Relaxed structures from a DFT study of these cases:
- 1,2,4-triazole adsorbed on amorphous HfO2 with 6.7 OH per nm²
- the reaction triazole → C2H2N3* + H* (by N-H scission; triazole = 1,2,4-triazole) on amorphous HfO2 with 6.7 OH per nm²
- the reaction OH* + triazole → C2H2N3* + H2O (triazole = 1,2,4-triazole) on amorphous HfO2 with 6.7 OH per nm²

They can include metastable forms and reference structures, such as a clean host or a free molecule. Learned potentials proposed many of the starting structures, and made any amorphous part.

A slab (C2H17Hf28N3O63), relaxed in r2SCAN+rVV10 with the first 49 atoms held:
113
Lattice="11.0452 0 0 -0.3012 10.8186 0 0 0 32.5" pbc="T T F"
H 3.936 6.808 6
O 4.146 7.474 6.655
H 0.503 1.544 7.021
H 2.618 3.776 7.006
O 1.034 0.885 7.479
O 1.971 3.436 7.627
H 6.892 8.544 7.691
O 1.544 9.102 7.87
O 9.528 8.735 8.066
Hf 3.057 7.979 8.209
H 4.377 10.627 8.22
O 2.018 6.307 8.3
O 4.565 9.685 8.312
O 6.901 8.256 8.61
Hf -0.088 9.996 8.558
O 10.165 4.413 8.75
Hf 2.333 1.742 8.914
O 4.261 1.958 8.916
Hf 1.026 4.792 8.981
H 6.879 6.044 8.958
O 9.872 0.572 9.287
O 6.962 5.309 9.578
O 7.57 2.533 9.751
Hf 8.725 8.243 9.782
O 1.72 0.124 9.932
Hf 5.617 9.168 10.042
O 1.548 3.061 10.13
Hf 8.717 4.309 10.109
O 3.958 7.954 10.117
Hf 5.618 2.347 10.356
O 9.403 6.454 10.39
O 10.53 9.066 10.431
O 5.564 0.263 10.567
Hf 8.797 1.012 10.78
O 7.66 9.826 10.836
O 0.983 5.385 10.872
O 5.046 4.194 10.951
O 6.887 7.56 10.973
O 9.74 2.813 11.216
Hf 6.206 5.764 11.69
O 1.466 8.172 11.661
Hf 0.732 10.249 11.7
Hf -0.152 6.857 11.828
Hf 0.517 3.438 11.92
O 7.726 4.499 11.956
O 4.279 2.08 12.061
O 6.846 1.814 12.203
Hf 3.387 7.977 12.179
O 5.192 9.052 12.168
O 9.989 0.153 12.229
O 0.995 1.485 12.344
O 4.174 6.113 12.332
O 2.797 10.168 12.546
Hf 5.175 0.298 12.634
O 10.297 5.037 12.594
Hf 4.03 3.996 12.784
O 9.397 8.09 12.797
Hf 7.368 8.719 12.771
O 2.083 3.889 13.168
O 6.727 6.895 13.477
Hf 7.492 3.128 13.587
O 5.786 4.256 13.606
O 6.676 10.468 13.555
O 0.451 9.895 13.722
O 0.387 6.872 13.919
Hf 10.782 1.055 13.965
O 8.847 1.695 14.168
O -0.085 3.146 14.231
O 3.015 8.113 14.245
O 4.402 0.18 14.51
Hf 10.236 5.147 14.578
Hf 10.151 8.579 14.744
Hf 2.241 10.074 14.745
O 8.292 4.688 14.805
H 5.833 4.816 14.949
O 7.948 8.757 14.864
O 3.222 5.23 15.018
O 1.551 1.222 15.081
Hf 7.949 0.171 15.235
O 6.577 1.925 15.151
O 3.904 2.877 15.231
Hf 1.852 3.309 15.156
Hf 7.425 6.686 15.376
Hf 1.925 6.803 15.379
O 9.655 10.503 15.368
O 9.462 6.821 15.634
O 0.765 5.042 15.807
O 5.924 5.237 15.88
O 0.989 8.618 15.863
Hf 4.903 1.327 16.056
O 3.095 10.681 16.699
O 6.122 10.652 16.655
Hf 4.168 4.685 16.786
H 7.337 3.05 16.934
H 5.998 9.721 16.908
N 8.822 1.64 17.009
O 6.636 7.591 16.974
O 2.396 3.511 17.23
O 2.963 6.466 17.17
N 8.269 2.837 17.283
H 10.77 0.957 17.407
H 2.495 10.706 17.449
C 10.056 1.761 17.489
O 5.109 2.815 17.591
H 6.044 7.088 17.553
H 1.66 3.893 17.726
C 9.171 3.62 17.879
N 10.317 2.968 18.036
H 3.134 6.898 18.01
H 8.969 4.64 18.171
H 5.048 2.734 18.545
O 4.869 5.507 18.511
H 5.59 5.12 19.009

A slab (C2H17Hf28N3O63), relaxed in r2SCAN+rVV10 with the first 49 atoms held:
113
Lattice="11.0452 0 0 -0.3012 10.8186 0 0 0 32.5" pbc="T T F"
H 3.936 6.808 6
O 4.146 7.474 6.655
H 0.503 1.544 7.021
H 2.618 3.776 7.006
O 1.034 0.885 7.479
O 1.971 3.436 7.627
H 6.892 8.544 7.691
O 1.544 9.102 7.87
O 9.528 8.735 8.066
Hf 3.057 7.979 8.209
H 4.377 10.627 8.22
O 2.018 6.307 8.3
O 4.565 9.685 8.312
O 6.901 8.256 8.61
Hf -0.088 9.996 8.558
O 10.165 4.413 8.75
Hf 2.333 1.742 8.914
O 4.261 1.958 8.916
Hf 1.026 4.792 8.981
H 6.879 6.044 8.958
O 9.872 0.572 9.287
O 6.962 5.309 9.578
O 7.57 2.533 9.751
Hf 8.725 8.243 9.782
O 1.72 0.124 9.932
Hf 5.617 9.168 10.042
O 1.548 3.061 10.13
Hf 8.717 4.309 10.109
O 3.958 7.954 10.117
Hf 5.618 2.347 10.356
O 9.403 6.454 10.39
O 10.53 9.066 10.431
O 5.564 0.263 10.567
Hf 8.797 1.012 10.78
O 7.66 9.826 10.836
O 0.983 5.385 10.872
O 5.046 4.194 10.951
O 6.887 7.56 10.973
O 9.74 2.813 11.216
Hf 6.206 5.764 11.69
O 1.466 8.172 11.661
Hf 0.732 10.249 11.7
Hf -0.152 6.857 11.828
Hf 0.517 3.438 11.92
O 7.726 4.499 11.956
O 4.279 2.08 12.061
O 6.846 1.814 12.203
Hf 3.387 7.977 12.179
O 5.192 9.052 12.168
O 9.966 0.17 12.261
O 0.99 1.487 12.346
O 4.172 6.119 12.343
Hf 5.158 0.3 12.636
O 10.286 5.042 12.587
O 2.79 10.19 12.556
Hf 7.385 8.691 12.745
Hf 4.033 3.97 12.809
O 9.411 8.095 12.806
O 2.072 3.956 13.157
O 6.743 6.893 13.466
O 6.704 10.46 13.479
Hf 7.489 3.143 13.589
O 5.803 4.296 13.593
O 0.449 9.911 13.733
O 0.4 6.866 13.919
Hf 10.786 1.067 13.992
O -0.065 3.166 14.208
O 3.013 8.123 14.248
O 8.861 1.74 14.263
O 4.47 0.093 14.539
Hf 10.241 5.149 14.566
O 8.297 4.719 14.801
Hf 10.161 8.61 14.759
Hf 2.258 10.1 14.76
H 5.787 4.924 14.885
O 7.935 8.761 14.855
O 6.548 1.888 15.036
O 3.882 2.836 14.985
Hf 7.898 0.153 15.134
O 1.56 1.235 15.069
Hf 1.859 3.329 15.133
O 3.206 5.235 15.068
Hf 7.458 6.703 15.38
Hf 1.926 6.823 15.376
O 9.615 10.529 15.394
O 9.501 6.839 15.641
O 5.871 5.371 15.81
O 0.753 5.051 15.851
O 0.991 8.638 15.867
Hf 4.882 1.435 16.01
O 6.542 0.01 16.725
O 3.098 10.79 16.702
Hf 4.217 4.786 16.827
O 6.837 7.508 17.097
H 6.105 9.946 17.101
O 2.535 3.45 17.172
O 2.939 6.524 17.198
H 2.761 0.122 17.405
H 10.474 5.103 17.448
O 5.187 2.96 17.453
N 10.036 3.112 17.591
H 6.18 7.051 17.647
N 9.76 4.43 17.72
H 6.109 3.093 17.783
H 1.84 3.707 17.787
H 8.738 1.483 17.891
C 8.871 2.555 17.865
C 8.471 4.613 18.032
H 3.108 7.015 18.005
N 7.872 3.436 18.14
H 8.018 5.588 18.157
O 4.948 5.649 18.504
H 5.506 5.12 19.08

A slab (C2H17Hf28N3O63), relaxed in r2SCAN+rVV10 with the first 49 atoms held:
113
Lattice="11.0452 0 0 -0.3012 10.8186 0 0 0 32.5" pbc="T T F"
H 3.936 6.808 6
O 4.146 7.474 6.655
H 0.503 1.544 7.021
H 2.618 3.776 7.006
O 1.034 0.885 7.479
O 1.971 3.436 7.627
H 6.892 8.544 7.691
O 1.544 9.102 7.87
O 9.528 8.735 8.066
Hf 3.057 7.979 8.209
H 4.377 10.627 8.22
O 2.018 6.307 8.3
O 4.565 9.685 8.312
O 6.901 8.256 8.61
Hf -0.088 9.996 8.558
O 10.165 4.413 8.75
Hf 2.333 1.742 8.914
O 4.261 1.958 8.916
Hf 1.026 4.792 8.981
H 6.879 6.044 8.958
O 9.872 0.572 9.287
O 6.962 5.309 9.578
O 7.57 2.533 9.751
Hf 8.725 8.243 9.782
O 1.72 0.124 9.932
Hf 5.617 9.168 10.042
O 1.548 3.061 10.13
Hf 8.717 4.309 10.109
O 3.958 7.954 10.117
Hf 5.618 2.347 10.356
O 9.403 6.454 10.39
O 10.53 9.066 10.431
O 5.564 0.263 10.567
Hf 8.797 1.012 10.78
O 7.66 9.826 10.836
O 0.983 5.385 10.872
O 5.046 4.194 10.951
O 6.887 7.56 10.973
O 9.74 2.813 11.216
Hf 6.206 5.764 11.69
O 1.466 8.172 11.661
Hf 0.732 10.249 11.7
Hf -0.152 6.857 11.828
Hf 0.517 3.438 11.92
O 7.726 4.499 11.956
O 4.279 2.08 12.061
O 6.846 1.814 12.203
Hf 3.387 7.977 12.179
O 5.192 9.052 12.168
O 9.989 0.153 12.229
O 0.996 1.486 12.344
O 4.174 6.112 12.334
O 2.794 10.168 12.546
Hf 5.182 0.299 12.637
O 10.295 5.036 12.594
Hf 4.031 3.993 12.781
O 9.398 8.091 12.797
Hf 7.371 8.718 12.768
O 2.084 3.898 13.169
O 6.731 6.894 13.476
Hf 7.483 3.128 13.596
O 5.78 4.262 13.617
O 6.682 10.466 13.55
O 0.45 9.893 13.723
O 0.387 6.869 13.915
Hf 10.781 1.056 13.964
O 8.847 1.7 14.167
O -0.083 3.146 14.227
O 3.015 8.109 14.242
O 4.405 0.165 14.511
Hf 10.232 5.143 14.578
Hf 10.15 8.583 14.744
Hf 2.24 10.074 14.743
O 8.286 4.689 14.813
O 7.948 8.755 14.865
H 5.807 4.855 14.961
O 3.217 5.223 15.045
O 1.549 1.218 15.081
O 6.566 1.907 15.128
Hf 7.947 0.175 15.233
O 3.894 2.866 15.235
Hf 1.851 3.309 15.157
Hf 7.433 6.688 15.373
Hf 1.922 6.798 15.365
O 9.654 10.507 15.37
O 9.467 6.821 15.627
O 0.76 5.042 15.807
O 5.9 5.282 15.89
O 0.99 8.612 15.866
Hf 4.899 1.319 16.058
O 6.125 10.65 16.656
O 3.09 10.68 16.702
Hf 4.167 4.671 16.807
H 6.012 9.718 16.915
N 8.797 1.652 17.01
O 6.684 7.609 16.994
H 7.233 2.987 17.075
O 2.383 3.509 17.232
O 2.978 6.491 17.173
H 10.786 1.046 17.321
N 8.196 2.807 17.357
H 2.474 10.748 17.436
C 10.038 1.81 17.459
O 5.139 2.807 17.554
H 6.148 7.065 17.583
H 1.647 3.888 17.729
C 9.077 3.602 17.968
H 2.951 6.985 17.992
N 10.258 3.002 18.056
H 8.827 4.59 18.324
H 5.261 2.94 18.498
O 4.892 5.203 18.614
H 4.649 5.894 19.228

A slab (C2H17Hf28N3O63), relaxed in r2SCAN+rVV10 with the first 49 atoms held:
113
Lattice="11.0452 0 0 -0.3012 10.8186 0 0 0 32.5" pbc="T T F"
H 3.936 6.808 6
O 4.146 7.474 6.655
H 0.503 1.544 7.021
H 2.618 3.776 7.006
O 1.034 0.885 7.479
O 1.971 3.436 7.627
H 6.892 8.544 7.691
O 1.544 9.102 7.87
O 9.528 8.735 8.066
Hf 3.057 7.979 8.209
H 4.377 10.627 8.22
O 2.018 6.307 8.3
O 4.565 9.685 8.312
O 6.901 8.256 8.61
Hf -0.088 9.996 8.558
O 10.165 4.413 8.75
Hf 2.333 1.742 8.914
O 4.261 1.958 8.916
Hf 1.026 4.792 8.981
H 6.879 6.044 8.958
O 9.872 0.572 9.287
O 6.962 5.309 9.578
O 7.57 2.533 9.751
Hf 8.725 8.243 9.782
O 1.72 0.124 9.932
Hf 5.617 9.168 10.042
O 1.548 3.061 10.13
Hf 8.717 4.309 10.109
O 3.958 7.954 10.117
Hf 5.618 2.347 10.356
O 9.403 6.454 10.39
O 10.53 9.066 10.431
O 5.564 0.263 10.567
Hf 8.797 1.012 10.78
O 7.66 9.826 10.836
O 0.983 5.385 10.872
O 5.046 4.194 10.951
O 6.887 7.56 10.973
O 9.74 2.813 11.216
Hf 6.206 5.764 11.69
O 1.466 8.172 11.661
Hf 0.732 10.249 11.7
Hf -0.152 6.857 11.828
Hf 0.517 3.438 11.92
O 7.726 4.499 11.956
O 4.279 2.08 12.061
O 6.846 1.814 12.203
Hf 3.387 7.977 12.179
O 5.192 9.052 12.168
O 9.958 0.165 12.264
O 0.983 1.48 12.343
O 4.172 6.113 12.33
O 2.792 10.18 12.545
Hf 5.154 0.3 12.634
O 10.3 5.039 12.603
Hf 7.383 8.695 12.743
Hf 4.029 3.996 12.782
O 9.408 8.093 12.792
O 2.084 3.897 13.159
O 6.734 6.888 13.465
O 6.693 10.458 13.486
Hf 7.485 3.131 13.605
O 5.786 4.263 13.604
O 0.451 9.905 13.73
O 0.397 6.878 13.914
Hf 10.788 1.062 13.992
O -0.071 3.151 14.227
O 3.028 8.115 14.241
O 8.86 1.728 14.263
O 4.437 0.133 14.526
Hf 10.239 5.143 14.589
Hf 10.163 8.597 14.748
O 8.286 4.707 14.802
O 7.945 8.76 14.837
Hf 2.254 10.087 14.757
H 5.796 4.894 14.896
O 3.238 5.215 15.017
Hf 7.91 0.135 15.137
O 1.567 1.221 15.074
O 6.558 1.87 15.076
Hf 1.861 3.318 15.15
O 3.893 2.856 15.2
Hf 7.445 6.689 15.369
Hf 1.938 6.802 15.365
O 9.627 10.521 15.399
O 9.484 6.84 15.622
O 0.791 5.063 15.788
O 5.881 5.329 15.826
O 1.004 8.617 15.863
Hf 4.918 1.354 16.068
O 3.115 10.7 16.707
O 6.251 10.741 16.716
Hf 4.202 4.677 16.777
O 6.763 7.583 17.024
H 6.152 9.831 17.046
O 2.391 3.567 17.224
O 2.954 6.442 17.197
H 2.5 10.8 17.44
O 5.055 2.83 17.556
H 1.657 4.043 17.635
H 6.15 7.093 17.593
H 9.166 1.791 17.892
N 9.825 3.834 17.884
H 3.2 7.038 17.907
C 8.916 2.837 17.987
H 5.945 2.909 17.976
C 9.09 4.922 18.09
H 9.44 5.942 18.074
N 7.683 3.244 18.242
N 7.813 4.586 18.304
H 6.942 5.14 18.42
O 5.209 5.533 18.397
H 4.862 5.501 19.291

A slab (C2H17Hf28N3O63), relaxed in r2SCAN+rVV10 with the first 49 atoms held:
113
Lattice="11.0452 0 0 -0.3012 10.8186 0 0 0 32.5" pbc="T T F"
H 3.936 6.808 6
O 4.146 7.474 6.655
H 0.503 1.544 7.021
H 2.618 3.776 7.006
O 1.034 0.885 7.479
O 1.971 3.436 7.627
H 6.892 8.544 7.691
O 1.544 9.102 7.87
O 9.528 8.735 8.066
Hf 3.057 7.979 8.209
H 4.377 10.627 8.22
O 2.018 6.307 8.3
O 4.565 9.685 8.312
O 6.901 8.256 8.61
Hf -0.088 9.996 8.558
O 10.165 4.413 8.75
Hf 2.333 1.742 8.914
O 4.261 1.958 8.916
Hf 1.026 4.792 8.981
H 6.879 6.044 8.958
O 9.872 0.572 9.287
O 6.962 5.309 9.578
O 7.57 2.533 9.751
Hf 8.725 8.243 9.782
O 1.72 0.124 9.932
Hf 5.617 9.168 10.042
O 1.548 3.061 10.13
Hf 8.717 4.309 10.109
O 3.958 7.954 10.117
Hf 5.618 2.347 10.356
O 9.403 6.454 10.39
O 10.53 9.066 10.431
O 5.564 0.263 10.567
Hf 8.797 1.012 10.78
O 7.66 9.826 10.836
O 0.983 5.385 10.872
O 5.046 4.194 10.951
O 6.887 7.56 10.973
O 9.74 2.813 11.216
Hf 6.206 5.764 11.69
O 1.466 8.172 11.661
Hf 0.732 10.249 11.7
Hf -0.152 6.857 11.828
Hf 0.517 3.438 11.92
O 7.726 4.499 11.956
O 4.279 2.08 12.061
O 6.846 1.814 12.203
Hf 3.387 7.977 12.179
O 5.192 9.052 12.168
O 9.955 0.167 12.264
O 0.993 1.482 12.346
O 4.175 6.119 12.35
Hf 5.152 0.301 12.632
O 10.287 5.049 12.589
O 2.786 10.19 12.553
Hf 7.386 8.697 12.738
Hf 4.029 3.962 12.831
O 9.41 8.097 12.79
O 2.065 3.963 13.181
O 6.749 6.897 13.469
O 6.697 10.464 13.474
Hf 7.492 3.146 13.591
O 5.807 4.291 13.609
O 0.444 9.913 13.729
O 0.389 6.887 13.919
Hf 10.777 1.069 13.974
O -0.074 3.16 14.173
O 3.008 8.126 14.242
O 8.857 1.731 14.288
O 4.463 0.087 14.535
Hf 10.243 5.154 14.571
Hf 10.16 8.598 14.745
O 8.301 4.712 14.801
O 7.954 8.779 14.831
Hf 2.252 10.084 14.756
O 3.851 2.805 14.922
H 5.822 4.894 14.919
O 6.539 1.881 15.036
Hf 7.883 0.14 15.132
O 1.515 1.216 15.108
O 3.252 5.261 15.092
Hf 1.833 3.311 15.163
Hf 7.447 6.717 15.377
Hf 1.927 6.815 15.378
O 9.627 10.523 15.425
O 9.487 6.844 15.634
O 0.786 5.06 15.8
O 5.913 5.351 15.84
O 0.994 8.646 15.866
Hf 4.857 1.444 15.983
O 3.098 10.788 16.699
O 6.205 10.781 16.695
Hf 4.231 4.854 16.855
H 10.594 0.781 17.015
O 6.705 7.664 16.972
H 6.055 9.864 16.986
N 10.721 2.831 17.195
O 2.633 3.443 17.171
O 2.918 6.555 17.213
H 2.784 0.09 17.427
N 10.183 1.617 17.43
O 5.262 3.005 17.414
H 6.205 3.139 17.596
C 9.766 3.656 17.612
H 9.896 4.728 17.588
H 6.135 7.179 17.59
H 1.921 3.621 17.795
C 8.946 1.755 17.933
H 3.069 7.06 18.014
N 8.649 3.039 18.07
H 8.307 0.921 18.185
O 4.952 5.751 18.512
H 5.617 5.301 19.039

A slab (C2H15Hf28N3O62), relaxed in r2SCAN+rVV10 with the first 49 atoms held:
110
Lattice="11.0452 0 0 -0.3012 10.8186 0 0 0 32.5" pbc="T T F"
H 3.936 6.808 6
O 4.147 7.473 6.655
H 0.503 1.544 7.021
H 2.618 3.776 7.005
O 1.034 0.885 7.479
O 1.971 3.436 7.627
H 6.892 8.544 7.691
O 1.544 9.102 7.869
O 9.528 8.735 8.066
Hf 3.057 7.979 8.209
H 4.377 10.627 8.22
O 2.018 6.307 8.3
O 4.565 9.685 8.312
O 6.901 8.257 8.61
Hf -0.088 9.996 8.559
O 10.165 4.413 8.75
Hf 2.333 1.742 8.914
O 4.261 1.958 8.916
Hf 1.026 4.792 8.981
H 6.879 6.044 8.958
O 9.872 0.572 9.287
O 6.962 5.309 9.578
O 7.571 2.533 9.751
Hf 8.725 8.243 9.782
O 1.72 0.124 9.932
Hf 5.617 9.168 10.042
O 1.548 3.061 10.13
Hf 8.717 4.309 10.109
O 3.958 7.954 10.117
Hf 5.618 2.347 10.356
O 9.403 6.454 10.389
O 10.53 9.066 10.431
O 5.564 0.263 10.567
Hf 8.797 1.012 10.78
O 7.66 9.826 10.836
O 0.983 5.385 10.872
O 5.046 4.194 10.951
O 6.887 7.56 10.973
O 9.74 2.813 11.216
Hf 6.206 5.764 11.69
O 1.466 8.172 11.661
Hf 0.733 10.249 11.7
Hf -0.152 6.857 11.828
Hf 0.517 3.438 11.92
O 7.726 4.499 11.956
O 4.279 2.079 12.061
O 6.846 1.814 12.203
Hf 3.387 7.977 12.179
O 5.192 9.052 12.168
O 9.949 0.172 12.266
O 0.981 1.479 12.341
O 4.179 6.117 12.339
O 2.787 10.183 12.543
Hf 5.157 0.301 12.638
O 10.288 5.039 12.586
Hf 7.386 8.694 12.748
Hf 4.041 3.988 12.805
O 9.404 8.098 12.817
O 2.087 3.921 13.149
O 6.763 6.871 13.459
O 6.709 10.457 13.48
Hf 7.471 3.132 13.594
O 5.795 4.303 13.625
O 0.441 9.903 13.727
O 0.406 6.856 13.909
Hf 10.779 1.064 13.988
O -0.063 3.156 14.203
O 3.013 8.112 14.239
O 8.861 1.755 14.296
O 4.446 0.083 14.528
Hf 10.26 5.146 14.569
O 8.29 4.731 14.807
Hf 10.166 8.605 14.769
Hf 2.245 10.081 14.76
H 5.738 4.996 14.945
O 7.888 8.723 14.89
O 6.523 1.879 14.996
O 3.217 5.219 15.042
Hf 7.887 0.155 15.144
O 1.553 1.22 15.068
O 3.893 2.84 15.129
Hf 1.877 3.316 15.136
Hf 7.489 6.641 15.333
Hf 1.941 6.793 15.368
O 9.601 10.51 15.379
O 9.503 6.826 15.615
O 0.763 5.033 15.817
O 5.848 5.442 15.863
O 0.985 8.621 15.855
Hf 4.912 1.344 16.039
O 6.528 0.004 16.694
O 3.085 10.73 16.698
Hf 4.181 4.71 16.858
H 6.123 9.884 17.064
O 2.389 3.54 17.209
O 2.962 6.503 17.18
H 2.765 0.033 17.421
N 7.109 7.386 17.412
O 5.06 2.816 17.508
H 1.703 4.06 17.643
N 6.218 8.377 17.722
H 3.039 6.99 18.002
H 5.418 2.96 18.387
H 8.066 5.92 18.616
C 7.395 6.765 18.562
O 4.806 5.165 18.654
C 6.05 8.279 19.034
H 5.135 5.855 19.233
N 6.756 7.286 19.611
H 5.412 8.958 19.58
